Relaxed structures from a DFT study of these cases:
- As in place of one Si atom in the top plane of the Si-terminated C49-TiSi2(021) surface; axes a < c < b
- As in place of one Si atom 0.3 Å below the Si-terminated C49-TiSi2(021) surface; axes a < c < b
- As in place of one Si atom 5.1 Å below the Si-terminated C49-TiSi2(021) surface; axes a < c < b
- As in place of one Si atom 5.4 Å below the Si-terminated C49-TiSi2(021) surface; axes a < c < b

They can include metastable forms, forms that only their symmetry keeps from distorting, and reference structures, such as a clean host or a free molecule. Many lattices were held, and may come from another functional. Learned potentials proposed many of the starting structures, and made any amorphous part.

A slab (1 As, 47 Si and 24 Ti atoms), relaxed in rev-vdW-DF2 with the first 24 atoms held:
72
Lattice="9.3262 0 0 -3.2944 8.7249 0 0 0 25.3" pbc="T T F"
Si 5.663 0.383 5.5
Si 7.674 3.291 5.5
Si 0.358 6.2 5.5
Si 3.088 2.163 5.871
Si 5.099 5.072 5.871
Si -2.217 7.98 5.871
Ti 8.273 0.728 6.526
Ti 0.958 3.636 6.526
Ti 2.968 6.545 6.526
Ti 5.544 2.615 6.798
Ti -1.771 5.523 6.798
Ti 0.239 8.431 6.798
Si 1.403 1.179 7.454
Si 3.414 4.087 7.454
Si 5.425 6.996 7.454
Si 6.144 0.051 7.824
Si 8.154 2.959 7.824
Si 0.839 5.868 7.824
Si 4.296 1.328 8.66
Si 6.307 4.237 8.66
Si -1.009 7.145 8.66
Si 9.037 0.2 9.031
Si 1.721 3.109 9.031
Si 3.732 6.017 9.031
Ti 6.915 1.667 9.7
Ti -0.401 4.575 9.7
Ti 1.61 7.483 9.701
Ti 2.175 0.646 10.007
Ti 4.185 3.556 10.009
Ti 6.194 6.461 10.009
Si 0.05 2.115 10.629
Si 2.061 5.025 10.632
Si 4.069 7.93 10.632
Si 4.78 0.996 10.984
Si 6.789 3.903 10.985
Si -0.527 6.809 10.984
Si 2.96 2.255 11.875
Si 4.97 5.16 11.887
Si -2.347 8.068 11.875
Si 7.672 1.144 12.222
Si 0.356 4.052 12.222
Si 2.365 6.962 12.23
Ti 5.551 2.613 12.842
Ti -1.767 5.517 12.842
Ti 0.247 8.426 12.836
Ti 0.816 1.585 13.129
Ti 2.822 4.494 13.143
Ti 4.835 7.405 13.143
Si 5.996 0.162 13.81
Si 8.007 3.061 13.808
Si 0.682 5.966 13.81
Si 3.502 1.88 14.214
Si 5.512 4.786 14.238
Si -1.805 7.693 14.214
Si 8.957 0.259 14.989
Si 1.638 3.162 14.989
Si 3.631 6.086 15.006
Si 6.279 2.116 15.479
Si -1.045 5.012 15.479
Si 0.975 7.923 15.457
Ti 2.127 0.679 15.998
Ti 4.129 3.581 16.036
Ti 6.151 6.505 16.036
Ti -0.538 2.521 16.239
Ti 1.468 5.427 16.23
Ti 3.484 8.342 16.23
Si 4.697 1.051 17.028
Si 6.708 3.959 17.04
Si -0.608 6.868 17.028
Si 9.161 0.141 17.311
Si 1.82 3.014 17.311
As 3.86 5.928 17.406

A slab (1 As, 47 Si and 24 Ti atoms), relaxed in rev-vdW-DF2 with the first 24 atoms held:
72
Lattice="9.3262 0 0 -3.2944 8.7249 0 0 0 25.3" pbc="T T F"
Si 5.663 0.383 5.5
Si 7.674 3.291 5.5
Si 0.358 6.2 5.5
Si 3.088 2.163 5.871
Si 5.099 5.072 5.871
Si -2.217 7.98 5.871
Ti 8.273 0.728 6.526
Ti 0.958 3.636 6.526
Ti 2.968 6.545 6.526
Ti 5.544 2.615 6.798
Ti -1.771 5.523 6.798
Ti 0.239 8.431 6.798
Si 1.403 1.179 7.454
Si 3.414 4.087 7.454
Si 5.425 6.996 7.454
Si 6.144 0.051 7.824
Si 8.154 2.959 7.824
Si 0.839 5.868 7.824
Si 4.296 1.328 8.66
Si 6.307 4.237 8.66
Si -1.009 7.145 8.66
Si 9.037 0.2 9.031
Si 1.721 3.109 9.031
Si 3.732 6.017 9.031
Ti 6.913 1.667 9.703
Ti -0.402 4.576 9.701
Ti 1.61 7.485 9.703
Ti 2.174 0.644 10.007
Ti 4.186 3.556 10.007
Ti 6.195 6.463 10.01
Si 0.046 2.116 10.629
Si 2.058 5.026 10.628
Si 4.069 7.933 10.632
Si 4.778 0.995 10.988
Si 6.789 3.902 10.988
Si -0.525 6.812 10.988
Si 2.949 2.26 11.859
Si 4.969 5.159 11.876
Si -2.344 8.071 11.875
Si 7.668 1.144 12.226
Si 0.353 4.054 12.22
Si 2.365 6.964 12.226
Ti -1.767 5.52 12.845
Ti 5.545 2.607 12.852
Ti 0.247 8.433 12.852
Ti 0.811 1.591 13.134
Ti 2.819 4.496 13.134
Ti 4.836 7.402 13.134
Si 5.998 0.152 13.823
Si 8.008 3.062 13.809
Si 0.691 5.968 13.809
Si 3.455 1.91 14.187
Si 5.5 4.791 14.22
Si -1.813 7.704 14.22
Si 8.941 0.262 14.986
Si 1.619 3.179 15.004
Si 3.64 6.084 14.986
Si 6.283 2.113 15.466
Si -1.042 5.019 15.467
Si 0.97 7.918 15.466
Ti 2.125 0.693 16.018
Ti 4.123 3.584 16.018
Ti 6.139 6.501 16.013
Ti 3.488 8.334 16.242
Ti -0.549 2.522 16.255
Ti 1.468 5.439 16.255
Si 6.699 3.982 17.027
Si -0.632 6.869 17.027
As 4.668 1.072 17.123
Si 9.151 0.129 17.306
Si 1.817 3.042 17.329
Si 3.839 5.935 17.306

A slab (1 As, 47 Si and 24 Ti atoms), relaxed in rev-vdW-DF2 with the first 24 atoms held:
72
Lattice="9.3262 0 0 -3.2944 8.7249 0 0 0 25.3" pbc="T T F"
Si 5.663 0.383 5.5
Si 7.674 3.291 5.5
Si 0.358 6.2 5.5
Si 3.088 2.163 5.871
Si 5.099 5.072 5.871
Si -2.217 7.98 5.871
Ti 8.273 0.728 6.526
Ti 0.958 3.636 6.526
Ti 2.968 6.545 6.526
Ti 5.544 2.615 6.798
Ti -1.771 5.523 6.798
Ti 0.239 8.431 6.798
Si 1.403 1.179 7.454
Si 3.414 4.087 7.454
Si 5.425 6.996 7.454
Si 6.144 0.051 7.824
Si 8.154 2.959 7.824
Si 0.839 5.868 7.824
Si 4.296 1.328 8.66
Si 6.307 4.237 8.66
Si -1.009 7.145 8.66
Si 9.037 0.2 9.031
Si 1.721 3.109 9.031
Si 3.732 6.017 9.031
Ti 6.917 1.666 9.716
Ti -0.401 4.573 9.707
Ti 1.612 7.485 9.707
Ti 2.174 0.644 10.018
Ti 4.182 3.557 10.016
Ti 6.197 6.463 10.018
Si 0.086 2.138 10.601
Si 2.059 5.024 10.64
Si 4.063 7.889 10.601
Si 4.744 1 10.981
Si 6.772 3.934 10.981
Si -0.515 6.803 10.992
Si 2.947 2.258 11.892
Si 4.961 5.17 11.892
Si -2.316 8.049 11.902
As 7.67 1.145 12.249
Si 0.355 4.05 12.238
Si 2.368 6.962 12.238
Ti 5.557 2.606 12.853
Ti -1.762 5.517 12.859
Ti 0.248 8.425 12.859
Ti 0.804 1.585 13.146
Ti 2.819 4.499 13.145
Ti 4.832 7.413 13.146
Si 0.695 5.967 13.837
Si 5.94 0.117 13.882
Si 8.02 3.126 13.881
Si 3.501 1.88 14.231
Si 5.51 4.785 14.231
Si -1.789 7.684 14.249
Si 8.973 0.244 15.036
Si 1.635 3.168 15.005
Si 3.646 6.076 15.005
Si 6.285 2.102 15.485
Si -1.035 5.033 15.533
Si 0.957 7.915 15.534
Ti 2.12 0.691 16.031
Ti 4.13 3.592 16.021
Ti 6.134 6.497 16.031
Ti -0.534 2.515 16.277
Ti 1.478 5.425 16.279
Ti 3.49 8.336 16.277
Si 4.693 1.076 17.062
Si 6.683 3.955 17.062
Si -0.629 6.881 17.096
Si 1.84 3.027 17.328
Si 3.85 5.934 17.328
Si 9.161 0.114 17.353

A slab (1 As, 47 Si and 24 Ti atoms), relaxed in rev-vdW-DF2 with the first 24 atoms held:
72
Lattice="9.3262 0 0 -3.2944 8.7249 0 0 0 25.3" pbc="T T F"
Si 5.663 0.383 5.5
Si 7.674 3.291 5.5
Si 0.358 6.2 5.5
Si 3.088 2.163 5.871
Si 5.099 5.072 5.871
Si -2.217 7.98 5.871
Ti 8.273 0.728 6.526
Ti 0.958 3.636 6.526
Ti 2.968 6.545 6.526
Ti 5.544 2.615 6.798
Ti -1.771 5.523 6.798
Ti 0.239 8.431 6.798
Si 1.403 1.179 7.454
Si 3.414 4.087 7.454
Si 5.425 6.996 7.454
Si 6.144 0.051 7.824
Si 8.154 2.959 7.824
Si 0.839 5.868 7.824
Si 4.296 1.328 8.66
Si 6.307 4.237 8.66
Si -1.009 7.145 8.66
Si 9.037 0.2 9.031
Si 1.721 3.109 9.031
Si 3.732 6.017 9.031
Ti 6.908 1.671 9.697
Ti -0.399 4.564 9.698
Ti 1.621 7.486 9.698
Ti 2.169 0.646 10.013
Ti 4.187 3.553 10.007
Ti 6.194 6.468 10.013
Si 0.04 2.124 10.624
Si 2.066 5.019 10.634
Si 4.058 7.937 10.624
Si 4.78 0.992 10.988
Si 6.792 3.902 10.988
Si -0.431 6.745 10.995
Si 2.967 2.255 11.877
Si 4.97 5.153 11.877
As -2.315 8.048 11.92
Si 7.665 1.148 12.224
Si 0.362 4.042 12.232
Si 2.378 6.958 12.232
Ti 5.56 2.604 12.845
Ti -1.745 5.512 12.854
Ti 0.259 8.41 12.854
Ti 0.813 1.597 13.131
Ti 2.831 4.49 13.137
Ti 4.825 7.4 13.131
Si 6.009 0.149 13.823
Si 8.015 3.05 13.823
Si 0.717 5.952 13.826
Si 3.511 1.873 14.219
Si 5.519 4.779 14.219
Si -1.647 7.586 14.383
Si 9.018 0.212 14.989
Si 1.651 3.16 15
Si 3.659 6.064 15
Si 6.3 2.092 15.483
Si -1.017 4.988 15.506
Si 1.006 7.914 15.506
Ti 2.145 0.695 16.034
Ti 4.144 3.583 16.013
Ti 6.139 6.472 16.034
Ti -0.517 2.497 16.255
Ti 1.487 5.42 16.258
Ti 3.513 8.327 16.255
Si 4.709 1.054 17.05
Si 6.709 3.947 17.05
Si -0.614 6.871 17.059
Si 9.163 0.113 17.318
Si 1.85 3.03 17.324
Si 3.851 5.924 17.324
